Relaxed structures from a DFT study of HNEtMe adsorbed on bare Cu(111)

They can include metastable forms and reference structures, such as a clean host or a free molecule. Learned potentials proposed many of the starting structures, and made any amorphous part.

A slab (C3Cu64H9N), relaxed in r2SCAN+rVV10 with the first 32 atoms held:
77
Lattice="10.07 0 0 -5.035 8.7209 0 0 0 27" pbc="T T F"
Cu 0 1.454 5
Cu 2.518 1.454 5
Cu 5.035 1.454 5
Cu 7.553 1.454 5
Cu -1.259 3.634 5
Cu 1.259 3.634 5
Cu 3.776 3.634 5
Cu 6.294 3.634 5
Cu -2.518 5.814 5
Cu 0 5.814 5
Cu 2.518 5.814 5
Cu 5.035 5.814 5
Cu -3.776 7.994 5
Cu -1.259 7.994 5
Cu 1.259 7.994 5
Cu 3.776 7.994 5
Cu 1.259 0.727 7.056
Cu 3.776 0.727 7.056
Cu 6.294 0.727 7.056
Cu 8.811 0.727 7.056
Cu 0 2.907 7.056
Cu 2.518 2.907 7.056
Cu 5.035 2.907 7.056
Cu 7.553 2.907 7.056
Cu -1.259 5.087 7.056
Cu 1.259 5.087 7.056
Cu 3.776 5.087 7.056
Cu 6.294 5.087 7.056
Cu -2.518 7.267 7.056
Cu 0 7.267 7.056
Cu 2.518 7.267 7.056
Cu 5.035 7.267 7.056
Cu 2.477 0.019 9.085
Cu 4.999 0.021 9.09
Cu 7.519 0.02 9.091
Cu 10.034 0.02 9.094
Cu 1.221 2.201 9.092
Cu 3.739 2.2 9.095
Cu 6.258 2.201 9.099
Cu 8.777 2.199 9.09
Cu -0.038 4.403 9.133
Cu 2.483 4.381 9.091
Cu 5 4.383 9.095
Cu 7.515 4.381 9.09
Cu -1.277 6.551 9.127
Cu 1.202 6.551 9.134
Cu 3.74 6.563 9.091
Cu 6.256 6.565 9.087
Cu -0.046 1.475 11.123
Cu 2.472 1.476 11.127
Cu 4.988 1.484 11.131
Cu 7.507 1.479 11.134
Cu -1.324 3.641 11.103
Cu 1.23 3.644 11.107
Cu 3.74 3.657 11.125
Cu 6.244 3.659 11.134
Cu -2.591 5.837 11.098
Cu 2.497 5.837 11.11
Cu 4.99 5.842 11.133
Cu -3.822 8.02 11.128
Cu -1.315 8.044 11.098
Cu 1.221 8.043 11.103
Cu 3.734 8.021 11.128
Cu -0.036 5.834 11.323
H 1.423 3.798 13.38
N -0.261 5.938 13.435
H -1.186 6.365 13.424
H -1.11 4.043 13.61
H 0.529 7.869 13.669
H 1.68 6.566 13.971
C 0.646 6.879 14.115
C -0.399 4.658 14.173
C 0.911 3.924 14.345
H 0.727 2.926 14.745
H 1.595 4.443 15.018
H -0.842 4.862 15.158
H 0.429 6.936 15.189

A slab (C3Cu64H9N), relaxed in r2SCAN+rVV10 with the first 32 atoms held:
77
Lattice="10.07 0 0 -5.035 8.7209 0 0 0 27" pbc="T T F"
Cu 0 1.454 5
Cu 2.518 1.454 5
Cu 5.035 1.454 5
Cu 7.553 1.454 5
Cu -1.259 3.634 5
Cu 1.259 3.634 5
Cu 3.776 3.634 5
Cu 6.294 3.634 5
Cu -2.518 5.814 5
Cu 0 5.814 5
Cu 2.518 5.814 5
Cu 5.035 5.814 5
Cu -3.776 7.994 5
Cu -1.259 7.994 5
Cu 1.259 7.994 5
Cu 3.776 7.994 5
Cu 1.259 0.727 7.056
Cu 3.776 0.727 7.056
Cu 6.294 0.727 7.056
Cu 8.811 0.727 7.056
Cu 0 2.907 7.056
Cu 2.518 2.907 7.056
Cu 5.035 2.907 7.056
Cu 7.553 2.907 7.056
Cu -1.259 5.087 7.056
Cu 1.259 5.087 7.056
Cu 3.776 5.087 7.056
Cu 6.294 5.087 7.056
Cu -2.518 7.267 7.056
Cu 0 7.267 7.056
Cu 2.518 7.267 7.056
Cu 5.035 7.267 7.056
Cu 2.478 0.019 9.088
Cu 4.997 0.021 9.091
Cu 7.519 0.019 9.09
Cu 10.035 0.019 9.093
Cu 1.222 2.2 9.091
Cu 3.739 2.2 9.097
Cu 6.257 2.201 9.1
Cu 8.777 2.197 9.09
Cu -0.037 4.402 9.131
Cu 2.484 4.38 9.089
Cu 4.999 4.382 9.097
Cu 7.515 4.381 9.091
Cu -1.277 6.551 9.128
Cu 1.203 6.551 9.132
Cu 3.74 6.562 9.091
Cu 6.256 6.565 9.087
Cu -0.043 1.474 11.123
Cu 2.472 1.476 11.134
Cu 4.988 1.483 11.135
Cu 7.507 1.477 11.132
Cu -1.323 3.638 11.097
Cu 1.234 3.64 11.107
Cu 3.736 3.656 11.133
Cu 6.242 3.658 11.133
Cu -2.59 5.838 11.102
Cu 2.498 5.831 11.107
Cu 4.991 5.841 11.133
Cu -3.822 8.02 11.129
Cu -1.314 8.043 11.105
Cu 1.221 8.044 11.101
Cu 3.735 8.02 11.124
Cu -0.039 5.836 11.311
H -1.191 4.061 13.427
N -0.172 5.878 13.423
H -1.02 6.434 13.534
H 1.046 7.581 13.612
H 0.495 3.967 13.912
H 1.859 6.04 13.917
C -0.421 4.553 14.034
C 0.935 6.599 14.076
H 0.769 6.731 15.149
C -0.871 4.592 15.484
H -1.762 5.216 15.596
H -1.132 3.584 15.809
H -0.099 4.966 16.156

A slab (C3Cu64H9N), relaxed in r2SCAN+rVV10 with the first 32 atoms held:
77
Lattice="10.07 0 0 -5.035 8.7209 0 0 0 27" pbc="T T F"
Cu 0 1.454 5
Cu 2.518 1.454 5
Cu 5.035 1.454 5
Cu 7.553 1.454 5
Cu -1.259 3.634 5
Cu 1.259 3.634 5
Cu 3.776 3.634 5
Cu 6.294 3.634 5
Cu -2.518 5.814 5
Cu 0 5.814 5
Cu 2.518 5.814 5
Cu 5.035 5.814 5
Cu -3.776 7.994 5
Cu -1.259 7.994 5
Cu 1.259 7.994 5
Cu 3.776 7.994 5
Cu 1.259 0.727 7.056
Cu 3.776 0.727 7.056
Cu 6.294 0.727 7.056
Cu 8.811 0.727 7.056
Cu 0 2.907 7.056
Cu 2.518 2.907 7.056
Cu 5.035 2.907 7.056
Cu 7.553 2.907 7.056
Cu -1.259 5.087 7.056
Cu 1.259 5.087 7.056
Cu 3.776 5.087 7.056
Cu 6.294 5.087 7.056
Cu -2.518 7.267 7.056
Cu 0 7.267 7.056
Cu 2.518 7.267 7.056
Cu 5.035 7.267 7.056
Cu 2.478 0.019 9.084
Cu 5 0.021 9.089
Cu 7.519 0.021 9.091
Cu 10.031 0.02 9.092
Cu 1.219 2.202 9.088
Cu 3.739 2.201 9.093
Cu 6.258 2.202 9.098
Cu 8.776 2.2 9.091
Cu -0.04 4.404 9.131
Cu 2.482 4.383 9.091
Cu 5.001 4.383 9.095
Cu 7.514 4.381 9.09
Cu -1.277 6.549 9.132
Cu 1.2 6.55 9.136
Cu 3.74 6.564 9.09
Cu 6.257 6.564 9.088
Cu -0.048 1.476 11.12
Cu 2.471 1.478 11.119
Cu 4.989 1.486 11.126
Cu 7.506 1.48 11.135
Cu -1.323 3.645 11.107
Cu 1.224 3.645 11.1
Cu 3.738 3.659 11.121
Cu 6.244 3.659 11.136
Cu -2.589 5.832 11.104
Cu 2.496 5.843 11.109
Cu 4.989 5.842 11.133
Cu -3.826 8.021 11.12
Cu -1.314 8.043 11.093
Cu 1.223 8.041 11.106
Cu 3.732 8.022 11.13
Cu -0.041 5.837 11.344
H 1.359 3.531 13.291
N -0.148 5.861 13.488
H -1.606 7.388 13.498
H -0.858 5.151 13.659
H 1.929 5.955 13.745
H 0.056 7.933 13.773
C -0.664 7.144 13.997
C 1.075 5.469 14.231
C 1.26 3.972 14.293
H 0.417 3.484 14.788
H 2.173 3.725 14.838
H -0.828 7.104 15.08
H 1.009 5.87 15.251

A slab (C3Cu64H9N), relaxed in r2SCAN+rVV10 with the first 32 atoms held:
77
Lattice="10.07 0 0 -5.035 8.7209 0 0 0 27" pbc="T T F"
Cu 0 1.454 5
Cu 2.518 1.454 5
Cu 5.035 1.454 5
Cu 7.553 1.454 5
Cu -1.259 3.634 5
Cu 1.259 3.634 5
Cu 3.776 3.634 5
Cu 6.294 3.634 5
Cu -2.518 5.814 5
Cu 0 5.814 5
Cu 2.518 5.814 5
Cu 5.035 5.814 5
Cu -3.776 7.994 5
Cu -1.259 7.994 5
Cu 1.259 7.994 5
Cu 3.776 7.994 5
Cu 1.259 0.727 7.056
Cu 3.776 0.727 7.056
Cu 6.294 0.727 7.056
Cu 8.811 0.727 7.056
Cu 0 2.907 7.056
Cu 2.518 2.907 7.056
Cu 5.035 2.907 7.056
Cu 7.553 2.907 7.056
Cu -1.259 5.087 7.056
Cu 1.259 5.087 7.056
Cu 3.776 5.087 7.056
Cu 6.294 5.087 7.056
Cu -2.518 7.267 7.056
Cu 0 7.267 7.056
Cu 2.518 7.267 7.056
Cu 5.035 7.267 7.056
Cu 2.479 0.02 9.09
Cu 4.998 0.023 9.091
Cu 7.518 0.021 9.091
Cu 10.034 0.023 9.093
Cu 1.221 2.199 9.089
Cu 3.739 2.2 9.097
Cu 6.257 2.201 9.1
Cu 8.777 2.198 9.09
Cu -0.038 4.403 9.127
Cu 2.482 4.38 9.089
Cu 4.999 4.382 9.097
Cu 7.516 4.381 9.091
Cu -1.276 6.552 9.132
Cu 1.203 6.553 9.131
Cu 3.74 6.564 9.088
Cu 6.257 6.565 9.088
Cu -0.045 1.479 11.131
Cu 2.47 1.48 11.134
Cu 4.988 1.486 11.135
Cu 7.508 1.48 11.135
Cu -1.319 3.64 11.103
Cu 1.228 3.639 11.102
Cu 3.734 3.657 11.13
Cu 6.244 3.659 11.133
Cu -2.59 5.835 11.101
Cu 2.499 5.834 11.099
Cu 4.99 5.842 11.13
Cu -3.824 8.023 11.122
Cu -1.311 8.046 11.108
Cu 1.217 8.046 11.105
Cu 3.734 8.023 11.122
Cu -0.046 5.843 11.31
N -0.028 5.717 13.425
H 0.003 4.705 13.543
H 2.047 5.891 13.463
H -2.122 5.74 13.594
H -1.329 7.291 13.902
H 1.173 7.36 13.871
C 1.197 6.279 14.039
C -1.258 6.213 14.065
H -1.283 6.004 15.138
C 1.388 5.948 15.51
H 1.357 4.868 15.674
H 2.367 6.304 15.835
H 0.639 6.418 16.147

A slab (C3Cu64H9N), relaxed in r2SCAN+rVV10 with the first 32 atoms held:
77
Lattice="10.07 0 0 -5.035 8.7209 0 0 0 27" pbc="T T F"
Cu 0 1.454 5
Cu 2.518 1.454 5
Cu 5.035 1.454 5
Cu 7.553 1.454 5
Cu -1.259 3.634 5
Cu 1.259 3.634 5
Cu 3.776 3.634 5
Cu 6.294 3.634 5
Cu -2.518 5.814 5
Cu 0 5.814 5
Cu 2.518 5.814 5
Cu 5.035 5.814 5
Cu -3.776 7.994 5
Cu -1.259 7.994 5
Cu 1.259 7.994 5
Cu 3.776 7.994 5
Cu 1.259 0.727 7.056
Cu 3.776 0.727 7.056
Cu 6.294 0.727 7.056
Cu 8.811 0.727 7.056
Cu 0 2.907 7.056
Cu 2.518 2.907 7.056
Cu 5.035 2.907 7.056
Cu 7.553 2.907 7.056
Cu -1.259 5.087 7.056
Cu 1.259 5.087 7.056
Cu 3.776 5.087 7.056
Cu 6.294 5.087 7.056
Cu -2.518 7.267 7.056
Cu 0 7.267 7.056
Cu 2.518 7.267 7.056
Cu 5.035 7.267 7.056
Cu 2.482 0.023 9.098
Cu 4.997 0.021 9.094
Cu 7.515 0.021 9.093
Cu 10.034 0.022 9.097
Cu 1.222 2.202 9.099
Cu 3.738 2.198 9.091
Cu 6.257 2.205 9.101
Cu 8.775 2.202 9.097
Cu -0.036 4.383 9.096
Cu 2.478 4.384 9.091
Cu 5.001 4.385 9.108
Cu 7.514 4.382 9.101
Cu -1.295 6.564 9.095
Cu 1.22 6.564 9.094
Cu 3.742 6.561 9.103
Cu 6.255 6.562 9.103
Cu -0.046 1.482 11.132
Cu 2.47 1.482 11.136
Cu 4.983 1.477 11.121
Cu 7.508 1.477 11.125
Cu -1.297 3.66 11.125
Cu 1.211 3.661 11.133
Cu 3.715 3.652 11.107
Cu 6.253 3.659 11.142
Cu -2.556 5.846 11.123
Cu -0.048 5.842 11.129
Cu 2.46 5.839 11.117
Cu 4.992 5.848 11.148
Cu -3.821 8.031 11.125
Cu -1.305 8.023 11.131
Cu 1.211 8.024 11.124
Cu 3.727 8.03 11.121
H 6.235 3.705 13.248
H 4.906 5.804 13.173
H 2.458 5.759 13.809
H 3.808 3.719 13.951
C 4.566 5.583 14.235
H 3.244 7.286 14.215
C 5.811 3.519 14.276
H 5.717 2.44 14.393
N 4.549 4.169 14.482
C 3.213 6.221 14.456
H 5.335 6.041 14.866
H 6.554 3.898 14.981
H 2.893 6.099 15.492

A slab (C3Cu64H9N), relaxed in rev-vdW-DF2 with the first 32 atoms held:
77
Lattice="10.204 0 0 -5.102 8.8369 0 0 0 27.3591" pbc="T T F"
Cu 0 1.473 5.066
Cu 2.551 1.473 5.066
Cu 5.102 1.473 5.066
Cu 7.653 1.473 5.066
Cu -1.276 3.682 5.066
Cu 1.276 3.682 5.066
Cu 3.826 3.682 5.066
Cu 6.378 3.682 5.066
Cu -2.551 5.891 5.066
Cu 0 5.891 5.066
Cu 2.551 5.891 5.066
Cu 5.102 5.891 5.066
Cu -3.826 8.1 5.066
Cu -1.276 8.1 5.066
Cu 1.276 8.1 5.066
Cu 3.826 8.1 5.066
Cu 1.276 0.737 7.15
Cu 3.826 0.737 7.15
Cu 6.378 0.737 7.15
Cu 8.928 0.737 7.15
Cu 0 2.946 7.15
Cu 2.551 2.946 7.15
Cu 5.102 2.946 7.15
Cu 7.653 2.946 7.15
Cu -1.276 5.155 7.15
Cu 1.276 5.155 7.15
Cu 3.826 5.155 7.15
Cu 6.378 5.155 7.15
Cu -2.551 7.364 7.15
Cu 0 7.364 7.15
Cu 2.552 7.364 7.15
Cu 5.102 7.364 7.15
Cu 2.514 0.018 9.203
Cu 5.069 0.02 9.207
Cu 7.623 0.019 9.208
Cu 10.171 0.018 9.213
Cu 1.241 2.228 9.209
Cu 3.793 2.228 9.214
Cu 6.344 2.229 9.217
Cu 8.897 2.226 9.208
Cu 2.52 4.438 9.208
Cu 5.07 4.44 9.214
Cu 7.619 4.438 9.207
Cu -1.29 6.636 9.246
Cu 3.793 6.649 9.21
Cu 6.342 6.651 9.205
Cu -0.035 4.461 9.252
Cu 1.221 6.635 9.254
Cu -1.335 3.686 11.247
Cu -2.618 5.911 11.245
Cu -1.326 8.147 11.244
Cu 1.243 8.146 11.245
Cu -0.04 1.492 11.271
Cu 2.511 1.493 11.276
Cu 5.061 1.5 11.28
Cu 7.614 1.495 11.282
Cu 1.253 3.689 11.25
Cu 3.795 3.702 11.274
Cu 6.333 3.704 11.282
Cu 2.536 5.911 11.258
Cu 5.062 5.917 11.282
Cu -3.866 8.123 11.278
Cu 3.79 8.124 11.277
Cu -0.027 5.905 11.486
H 1.368 3.818 13.592
N -0.27 6.025 13.629
H -1.2 6.462 13.59
H -1.158 4.139 13.811
H 0.538 7.96 13.847
H 1.676 6.642 14.201
C 0.634 6.97 14.315
C -0.433 4.75 14.377
C 0.864 3.986 14.563
H 0.655 2.999 14.999
H 1.57 4.51 15.223
H -0.883 4.97 15.366
H 0.392 7.049 15.39

A slab (C3Cu64H9N), relaxed in vdW-DF2 with the first 32 atoms held:
77
Lattice="10.6168 0 0 -5.3084 9.1944 0 0 0 28.4661" pbc="T T F"
Cu 0 1.533 5.271
Cu 2.655 1.533 5.271
Cu 5.308 1.533 5.271
Cu 7.963 1.533 5.271
Cu -1.327 3.831 5.271
Cu 1.327 3.831 5.271
Cu 3.981 3.831 5.271
Cu 6.636 3.831 5.271
Cu -2.655 6.13 5.271
Cu 0 6.13 5.271
Cu 2.655 6.13 5.271
Cu 5.308 6.13 5.271
Cu -3.981 8.428 5.271
Cu -1.327 8.428 5.271
Cu 1.327 8.428 5.271
Cu 3.981 8.428 5.271
Cu 1.327 0.766 7.439
Cu 3.981 0.766 7.439
Cu 6.636 0.766 7.439
Cu 9.289 0.766 7.439
Cu 0 3.065 7.439
Cu 2.655 3.065 7.439
Cu 5.308 3.065 7.439
Cu 7.963 3.065 7.439
Cu -1.327 5.363 7.439
Cu 1.327 5.363 7.439
Cu 3.981 5.363 7.439
Cu 6.636 5.363 7.439
Cu -2.655 7.662 7.439
Cu 0 7.662 7.439
Cu 2.655 7.662 7.439
Cu 5.308 7.662 7.439
Cu 2.626 0.013 9.573
Cu 5.284 0.014 9.575
Cu 7.944 0.013 9.575
Cu 10.595 0.013 9.584
Cu 1.302 2.312 9.577
Cu 3.957 2.313 9.585
Cu 6.611 2.313 9.587
Cu 9.269 2.311 9.575
Cu -0.026 4.641 9.633
Cu 2.633 4.611 9.577
Cu 5.285 4.613 9.586
Cu 7.938 4.612 9.576
Cu -1.329 6.898 9.625
Cu 1.279 6.895 9.633
Cu 3.958 6.912 9.578
Cu 6.61 6.914 9.575
Cu -0.023 1.542 11.735
Cu 2.629 1.545 11.743
Cu 7.941 1.547 11.743
Cu 5.283 1.552 11.745
Cu -1.374 3.825 11.704
Cu 1.323 3.826 11.708
Cu 3.965 3.842 11.743
Cu 6.606 3.844 11.745
Cu -2.707 6.14 11.707
Cu 2.663 6.138 11.716
Cu 5.286 6.146 11.747
Cu -4.004 8.443 11.743
Cu 3.962 8.443 11.739
Cu -1.363 8.472 11.703
Cu 1.314 8.472 11.699
Cu -0.002 6.131 11.99
H -1.049 6.899 14.228
H 1.037 3.843 14.286
N -0.208 6.321 14.274
H -1.391 4.603 14.499
H 0.908 8.107 14.47
H 1.816 6.639 14.845
C 0.85 7.131 14.951
C -0.582 5.087 15.051
C 0.583 4.111 15.244
H 0.214 3.193 15.706
H 1.362 4.522 15.889
H -0.977 5.387 16.032
H 0.629 7.266 16.017
